Relaxed point defects in CaAl2O4 (P21/c)

Each is one defect in a periodic cell, named by the atoms that it adds and removes. Nearby atoms may have rearranged, and its site needn't be the most stable one. Unless it was free, the lattice is the bulk crystal's, which may come from another functional.

One interstitial Cu atom (Al32Ca16CuO64, charge +3), loosely relaxed in r2SCAN:
113
Lattice="7.9374 -8.6045 -0.0152 -7.9374 -8.6045 0.0152 -7.0627 0 -10.2213" pbc="T T T"
O -4.429 -13.44 -10
O -13.402 -8.028 -9.772
O -5.467 -8.009 -9.813
O -4.894 -4.955 -9.802
O -3.263 -9.881 -9.688
O -5.835 -10.847 -9.525
O -11.136 -9.858 -9.526
O -5.894 -2.187 -9.483
Al -4.843 -9.492 -9.055
Al -1.669 -9.46 -9.115
Al -8.772 -12.454 -8.961
Al -12.785 -9.508 -8.993
Al -9.477 -9.487 -9.043
Ca -7.357 -15.45 -8.852
Al -5.547 -12.445 -8.891
O -7.149 -13.146 -8.801
Ca -7.186 -6.75 -8.781
Al -8.994 -3.811 -8.776
Al -5.75 -3.792 -8.823
Ca -3.452 -6.515 -8.736
O -7.38 -4.381 -8.503
O -1.573 -7.996 -8.15
Ca -11.503 -6.957 -8.17
O -8.944 -10.887 -8.143
O -1.228 -10.833 -8.096
O -9.981 -5.062 -8.05
O -1.826 -4.989 -8.105
O -9.459 -8.048 -8.038
O -4.508 -9.146 -7.359
O -12.471 -9.047 -7.301
O -5.65 -15.119 -7.183
O -4.979 -12.315 -7.232
O -5.503 -6.475 -7.231
O -5.054 -3.597 -7.205
O 0.68 -8.841 -6.826
O -7.126 -8.728 -6.848
Ca -3.081 -2.191 -6.659
Ca -3.171 -10.793 -6.543
Al -0.925 -8.179 -6.511
Al -5.549 -8.074 -6.458
Ca 0.547 -11.13 -6.422
Ca -7.338 -11.029 -6.385
Al -8.722 -8.164 -6.439
Al 2.206 -8.109 -6.416
Al -1.702 -5.244 -6.373
Al -1.801 -13.895 -6.304
Al -4.96 -5.097 -6.288
Al -5.021 -13.768 -6.24
O -3.417 -14.432 -5.862
O -0.676 -6.564 -5.893
O -3.337 -5.622 -5.885
O -8.615 -6.539 -5.818
O -1.284 -12.374 -5.563
O -1.168 -3.754 -5.573
O -9.507 -9.357 -5.435
O -1.808 -9.231 -5.434
O -5.816 -13.452 -4.711
O -5.372 -7.909 -4.72
O 2.398 -7.871 -4.692
O -5.764 -4.834 -4.739
O -3.616 -2.885 -4.564
O -3.672 -11.636 -4.471
O 1.574 -10.668 -4.396
O -6.324 -10.658 -4.327
Al -2.03 -3.444 -4.071
Al -2.056 -12.094 -3.988
Al -5.211 -3.316 -4.004
Al -5.273 -11.98 -3.901
Ca 0.42 -6.21 -3.934
Ca -3.896 -6.367 -3.782
Ca -7.548 -6.138 -3.811
Al -9.351 -9.174 -3.699
Al -6.154 -9.057 -3.657
Al -1.563 -9.116 -3.71
Al 1.628 -9.079 -3.677
Ca -3.931 -15.033 -3.612
O -7.784 -8.485 -3.275
O 0.017 -8.475 -3.312
O -1.931 -13.6 -3.075
O -1.959 -4.937 -3.111
O -1.616 -10.723 -2.967
O 5.363 -8.171 -2.885
O -1.505 -2.185 -2.941
O -2.652 -8.053 -2.789
O -4.875 -3.66 -2.311
O -5.055 -12.303 -2.19
O 2.342 -9.213 -2.071
O -5.775 -6.356 -2.124
O 1.899 -6.363 -2.092
O -5.471 -9.189 -2.009
O 0.387 -12.807 -1.749
Ca 4.313 -10.447 -1.638
Al 2.006 -13.334 -1.475
Al -1.356 -4.588 -1.518
O 0.263 -4.088 -1.474
Al -1.239 -13.426 -1.446
Ca -3.588 -10.757 -1.448
Ca 0.093 -10.465 -1.299
Al 1.876 -4.786 -1.293
Ca 0.242 -1.687 -1.314
Al 5.695 -7.698 -1.209
Al -5.51 -7.713 -1.056
Al -2.331 -7.721 -1.13
Al 2.439 -7.728 -1.116
O -1.13 -15.035 -0.78
O 4.08 -7.249 -0.691
O -1.699 -6.125 -0.618
O -2.034 -12.216 -0.446
O 6.27 -9.194 -0.406
O -3.896 -7.212 -0.351
O -1.6 -9.068 -0.33
O -2.47 -3.776 -0.311
Cu -3.447 -5.405 -0.175

One interstitial Cu atom (Al32Ca16CuO64, charge -1), relaxed in r2SCAN:
113
Lattice="7.9374 -8.6045 -0.0152 -7.9374 -8.6045 0.0152 -7.0627 0 -10.2213" pbc="T T T"
O -4.914 -13.551 -9.865
O -5.367 -8.069 -9.864
O -4.941 -5.014 -9.9
O -13.322 -8.061 -9.81
O -3.233 -10.002 -9.633
O -5.919 -2.303 -9.626
O -5.936 -10.82 -9.525
O -11.191 -9.943 -9.512
Al -12.847 -9.598 -9.06
Al -4.826 -9.558 -9.059
Al -9.55 -9.449 -9.124
Al -1.648 -9.443 -9.128
Ca -7.16 -6.815 -8.953
Ca -7.159 -15.408 -8.896
Al -8.963 -12.416 -8.895
Al -5.777 -3.875 -8.872
Al -8.955 -3.797 -8.905
Al -5.785 -12.423 -8.835
Ca -3.506 -6.529 -8.755
Ca -11.398 -6.527 -8.719
O -7.385 -13.082 -8.553
O -7.384 -4.479 -8.549
O -9.348 -7.927 -8.264
O -1.659 -7.966 -8.161
O -9.05 -10.816 -8.14
O -1.101 -10.802 -8.149
O -2.089 -13.446 -8.012
O -2.111 -4.846 -8.004
O -4.487 -9.179 -7.365
O -5.455 -15.05 -7.263
O -5.462 -6.51 -7.279
O -5.078 -3.71 -7.256
O -4.909 -0.884 -7.335
O -5.098 -12.205 -7.223
O -7.125 -8.678 -6.988
O 0.706 -8.564 -7.003
Ca -3.177 -2.314 -6.72
Ca -3.106 -10.875 -6.632
Al -8.743 -8.09 -6.584
Al -0.909 -8.093 -6.563
Ca 0.62 -10.922 -6.515
Al -5.557 -8.097 -6.501
Al 2.355 -8.064 -6.485
Ca -7.477 -10.97 -6.359
Al -1.747 -13.785 -6.313
Al -4.991 -13.675 -6.259
Al -5.021 -5.155 -6.26
Al -1.824 -5.225 -6.305
O -8.571 -6.474 -5.892
Cu -11.145 -8.177 -5.827
O -0.766 -6.516 -5.844
O -3.418 -5.649 -5.75
O -3.363 -13.929 -5.664
O -1.176 -12.292 -5.526
O -9.214 -9.441 -5.502
O -1.617 -9.29 -5.5
O -1.257 -3.747 -5.533
O -5.395 -7.929 -4.761
O -5.854 -13.408 -4.741
O 2.159 -7.781 -4.726
O -5.847 -4.849 -4.731
O -3.685 -11.437 -4.46
O -3.693 -2.937 -4.537
O 1.565 -10.659 -4.408
O -6.39 -10.659 -4.325
Al -2.1 -12.087 -4.027
Al -2.099 -3.46 -4.017
Al -5.287 -3.351 -3.959
Al -5.275 -11.94 -3.934
Ca 0.423 -6.227 -3.879
Al -1.503 -9.163 -3.754
Al -9.341 -9.121 -3.768
Ca -7.624 -6.11 -3.784
Ca -3.921 -15.017 -3.685
Al -6.187 -9.053 -3.676
Al 1.659 -9.08 -3.677
Ca -3.95 -6.36 -3.624
O -7.789 -8.446 -3.278
O 0.052 -8.578 -3.182
O -1.998 -13.572 -3.064
O -1.597 -10.756 -2.984
O -2.073 -4.932 -3.048
O -1.583 -2.109 -3.012
O -2.49 -16.668 -2.89
O -2.586 -8.067 -2.923
O 2.944 -12.316 -2.274
O -4.982 -12.327 -2.239
O 2.055 -6.42 -2.16
O -5.472 -9.232 -2.066
O 2.498 -9.243 -2.131
O -5.92 -6.392 -2.121
O 0.31 -12.782 -1.764
O 0.31 -4.22 -1.817
Ca -3.57 -10.678 -1.5
Ca 4.386 -10.683 -1.543
Al -1.304 -4.812 -1.462
Al -1.305 -13.393 -1.437
Al 1.906 -13.397 -1.37
Ca 0.091 -10.435 -1.353
Al 1.904 -4.828 -1.405
Ca 0.109 -1.874 -1.395
Al 2.552 -7.775 -1.156
Al -2.239 -7.697 -1.231
Al 5.745 -7.686 -1.213
Al -5.424 -7.752 -1.113
O -1.114 -14.996 -0.763
O -1.132 -6.423 -0.805
O 4.148 -7.271 -0.641
O -3.818 -7.244 -0.635
O -1.719 -9.215 -0.47
O -2.16 -12.272 -0.4
O 6.297 -9.168 -0.408
O -2.106 -3.651 -0.416

One interstitial Cu atom (Al32Ca16CuO64, atomic moments summing to 0.6 μB), loosely relaxed in r2SCAN:
113
Lattice="7.9374 -8.6045 -0.0152 -7.9374 -8.6045 0.0152 -7.0627 0 -10.2213" pbc="T T T"
O -5.208 -13.714 -9.844
O -13.332 -8.058 -9.821
O -5.393 -8.037 -9.834
O -4.933 -4.984 -9.837
O -3.242 -9.93 -9.703
Cu -3.395 -12.054 -9.642
O -11.17 -9.948 -9.599
O -6.015 -10.788 -9.451
O -5.901 -2.225 -9.474
Al -4.855 -9.539 -9.06
Al -1.617 -9.456 -9.134
Al -9.569 -9.443 -9.089
Ca -7.098 -15.28 -8.962
Al -12.762 -9.533 -9.025
Al -8.983 -12.388 -8.861
Ca -7.167 -6.749 -8.895
Al -5.775 -12.4 -8.76
Al -8.912 -3.807 -8.842
Al -5.714 -3.819 -8.79
Ca -11.43 -6.558 -8.673
Ca -3.492 -6.563 -8.737
O -7.405 -12.991 -8.409
O -7.323 -4.41 -8.435
O -1.566 -7.983 -8.171
O -9.107 -10.803 -8.077
O -1.128 -10.804 -8.109
O -9.488 -7.967 -8.129
O -9.885 -4.989 -7.981
O -2.104 -4.885 -8.02
O -4.503 -9.159 -7.377
O -12.457 -9.151 -7.331
O -5.511 -15.11 -7.21
O -5.47 -6.5 -7.227
O -5.018 -3.649 -7.168
O -5.187 -12.242 -7.078
O -7.157 -8.733 -6.858
O 0.752 -8.776 -6.83
Ca -3.154 -10.848 -6.6
Al -0.861 -8.14 -6.551
Ca -3.121 -2.215 -6.584
Al -8.772 -8.136 -6.518
Al -5.567 -8.102 -6.468
Al 2.331 -8.106 -6.473
Ca -7.394 -11.081 -6.425
Ca 0.551 -11.091 -6.426
Al -1.773 -13.869 -6.272
Al -1.78 -5.243 -6.323
Al -5.024 -13.756 -6.197
Al -4.968 -5.141 -6.228
O -0.694 -6.531 -5.878
O -3.396 -14.26 -5.758
O -8.631 -6.55 -5.796
O -3.369 -5.646 -5.72
O -1.239 -12.36 -5.506
O -9.589 -9.289 -5.486
O -1.71 -9.266 -5.503
O -1.238 -3.753 -5.526
O -5.341 -7.963 -4.738
O 2.565 -7.954 -4.743
O -5.809 -4.859 -4.701
O -5.825 -13.503 -4.646
O -3.694 -11.549 -4.469
O 1.571 -10.703 -4.368
O -3.662 -2.902 -4.4
O -6.38 -10.699 -4.341
Al -2.092 -12.071 -3.989
Al -2.047 -3.475 -3.991
Al -5.286 -11.985 -3.898
Al -5.273 -3.375 -3.892
Al -9.356 -9.119 -3.763
Al -1.483 -9.113 -3.774
Ca -7.6 -6.122 -3.773
Ca 0.311 -6.15 -3.796
Al -6.186 -9.086 -3.692
Al 1.717 -9.088 -3.718
Ca -3.945 -15.005 -3.616
Ca -3.928 -6.387 -3.61
O 0.108 -8.48 -3.386
O -7.791 -8.447 -3.366
O -2.044 -13.56 -3.043
O -1.583 -10.707 -2.998
O -1.993 -4.952 -3.03
O -1.494 -2.115 -3.017
O 5.398 -8.111 -2.895
O -2.524 -8.036 -2.869
O -4.977 -12.324 -2.194
O 2.947 -12.321 -2.193
O -5.485 -9.242 -2.072
O 2.427 -9.235 -2.102
O -5.91 -6.408 -2.132
O 2.004 -6.403 -2.13
O 0.292 -12.789 -1.838
Ca 4.421 -10.519 -1.724
O 0.323 -4.181 -1.745
Ca -3.562 -10.66 -1.501
Al -1.315 -13.382 -1.44
Al 1.859 -13.429 -1.366
Al -1.291 -4.779 -1.414
Ca 0.085 -10.454 -1.324
Al 1.909 -4.815 -1.346
Ca 0.139 -1.853 -1.308
Al -2.227 -7.668 -1.17
Al 5.723 -7.676 -1.21
Al -5.418 -7.76 -1.115
Al 2.503 -7.76 -1.138
O -1.133 -14.987 -0.776
O 4.118 -7.252 -0.666
O -1.138 -6.378 -0.73
O -3.822 -7.239 -0.602
O -2.092 -12.225 -0.38
O -1.665 -9.16 -0.393
O 6.284 -9.169 -0.435
O -2.07 -3.596 -0.369

One interstitial Cu atom (Al32Ca16CuO64, charge +2, atomic moments summing to 1 μB), loosely relaxed in r2SCAN:
113
Lattice="7.9374 -8.6045 -0.0152 -7.9374 -8.6045 0.0152 -7.0627 0 -10.2213" pbc="T T T"
O -4.539 -13.448 -9.959
O -13.373 -8.028 -9.767
O -5.441 -8.014 -9.818
O -4.89 -4.945 -9.812
O -3.257 -9.916 -9.655
O -5.88 -10.832 -9.507
O -11.156 -9.929 -9.5
O -5.927 -2.183 -9.46
Al -9.508 -9.496 -9.05
Al -4.843 -9.506 -9.055
Al -1.662 -9.46 -9.117
Al -12.785 -9.52 -8.987
Ca -7.334 -15.44 -8.864
Al -8.821 -12.446 -8.936
Al -5.609 -12.441 -8.886
Ca -7.187 -6.746 -8.834
Al -8.968 -3.799 -8.807
Al -5.745 -3.794 -8.818
O -7.211 -13.132 -8.739
Ca -3.467 -6.52 -8.74
O -7.367 -4.389 -8.483
O -1.564 -7.99 -8.156
Ca -11.516 -6.922 -8.243
O -8.96 -10.874 -8.122
O -1.197 -10.825 -8.096
O -9.475 -8.042 -8.061
O -9.984 -5.023 -8.059
O -1.906 -4.955 -8.077
O -4.517 -9.148 -7.358
O -12.465 -9.044 -7.3
O -5.644 -15.114 -7.186
O -5.02 -12.294 -7.225
O -5.498 -6.477 -7.237
O -5.045 -3.607 -7.198
O 0.692 -8.833 -6.818
O -7.136 -8.725 -6.846
Ca -3.082 -2.2 -6.651
Ca -3.163 -10.801 -6.575
Al -8.739 -8.157 -6.461
Al -0.914 -8.173 -6.516
Al -5.557 -8.073 -6.458
Ca 0.556 -11.13 -6.427
Ca -7.329 -11.039 -6.402
Al 2.223 -8.102 -6.416
Al -1.724 -5.241 -6.355
Al -1.803 -13.885 -6.321
Al -4.961 -5.108 -6.277
Al -5.028 -13.756 -6.245
O -3.421 -14.404 -5.867
O -0.679 -6.557 -5.895
O -8.626 -6.535 -5.83
O -3.346 -5.634 -5.839
O -1.273 -12.376 -5.561
O -1.171 -3.754 -5.558
O -9.537 -9.335 -5.451
O -1.794 -9.237 -5.448
O -5.822 -13.456 -4.71
O -5.364 -7.915 -4.72
O 2.421 -7.876 -4.692
O -5.779 -4.841 -4.735
O -3.675 -11.632 -4.504
O -3.613 -2.918 -4.54
O 1.592 -10.676 -4.396
O -6.327 -10.662 -4.329
Al -2.066 -12.09 -3.999
Al -2.015 -3.45 -4.04
Al -5.214 -3.335 -3.983
Al -5.268 -11.979 -3.908
Ca 0.4 -6.208 -3.913
Ca -7.568 -6.134 -3.806
Al -9.36 -9.15 -3.718
Al -6.161 -9.057 -3.661
Al -1.552 -9.115 -3.72
Al 1.655 -9.088 -3.677
Ca -3.903 -6.364 -3.731
Ca -3.933 -15.009 -3.614
O -7.789 -8.472 -3.302
O 0.038 -8.494 -3.325
O -1.953 -13.588 -3.071
O -1.923 -4.94 -3.08
O -1.622 -10.723 -2.978
O -1.514 -2.148 -2.957
O 5.377 -8.125 -2.9
O -2.618 -8.042 -2.804
O -4.894 -3.692 -2.288
O -4.999 -12.328 -2.207
O 2.375 -9.224 -2.072
O -5.829 -6.368 -2.117
O 1.912 -6.369 -2.098
O -5.481 -9.201 -2.014
O 0.361 -12.795 -1.755
Ca 4.342 -10.514 -1.596
Al -1.29 -4.665 -1.469
O 0.308 -4.062 -1.528
Al -1.261 -13.413 -1.442
Al 1.969 -13.353 -1.438
Ca -3.58 -10.729 -1.439
Ca 0.076 -10.464 -1.293
Al 1.898 -4.784 -1.309
Ca 0.216 -1.702 -1.318
Al 5.691 -7.687 -1.215
Al -5.475 -7.72 -1.059
Al -2.292 -7.698 -1.134
Al 2.456 -7.735 -1.125
O -1.134 -15.023 -0.778
O 4.085 -7.23 -0.692
O -1.498 -6.21 -0.612
O -2.058 -12.22 -0.429
O 6.261 -9.179 -0.413
O -1.648 -9.12 -0.355
O -3.871 -7.208 -0.425
O -2.368 -3.749 -0.335
Cu -3.466 -5.356 -0.166

One interstitial He atom (Al16Ca8HeO32), relaxed in r2SCAN with the lattice free:
57
Lattice="8.1272 -0.0046 0.0113 -0.005 8.6348 -0.027 -0.8716 17.2379 10.0777" pbc="T T T"
O 1.821 3.555 0.333
He 3.899 4.78 0.261
O 1.757 9.196 0.337
O 3.882 7.3 0.561
O 1.2 6.392 0.663
Al 2.275 7.692 1.121
Al 5.47 7.799 1.108
Ca 0.079 10.611 1.176
Al 1.331 4.835 1.445
Al 6.281 4.847 1.391
Ca 3.679 10.717 1.494
O 7.858 4.373 2.014
O 5.243 3.653 2.143
O 5.964 6.435 2.112
O 5.444 9.239 2.112
O 2.504 8.018 2.843
O 1.648 10.739 2.913
O 2.324 13.521 2.864
O -0.168 8.574 3.181
Ca 4 6.458 3.601
Al 6.348 9.137 3.615
Al 1.43 9.14 3.65
Al 5.424 11.985 3.848
Ca 7.572 14.883 3.814
Al 2.224 12.095 3.885
O 6.519 10.715 4.348
O 3.814 11.511 4.358
O 5.871 13.501 4.653
O 5.67 16.546 4.665
O 1.575 9.331 5.39
O 1.37 12.38 5.397
O 3.431 14.364 5.701
O 0.728 15.161 5.716
Ca -0.334 10.996 6.247
Al 5.023 13.781 6.168
Al 1.821 13.888 6.211
Al 0.901 16.743 6.444
Al 5.814 16.738 6.406
Ca 3.241 19.426 6.465
O 7.413 17.297 6.877
O 5.595 15.137 7.143
O 4.938 12.347 7.178
O 4.738 17.857 7.211
O 1.812 16.651 7.945
O 1.26 19.44 7.934
O 2.017 22.207 7.915
O -0.611 21.526 8.048
Ca 3.568 15.165 8.559
Al 5.914 21.043 8.607
Al 0.961 21.026 8.665
Ca 7.166 15.27 8.874
Al 1.78 18.094 8.948
Al 4.97 18.201 8.93
O 6.067 19.484 9.378
O 3.365 18.656 9.468
O 5.489 16.696 9.716
O 5.406 22.309 9.721
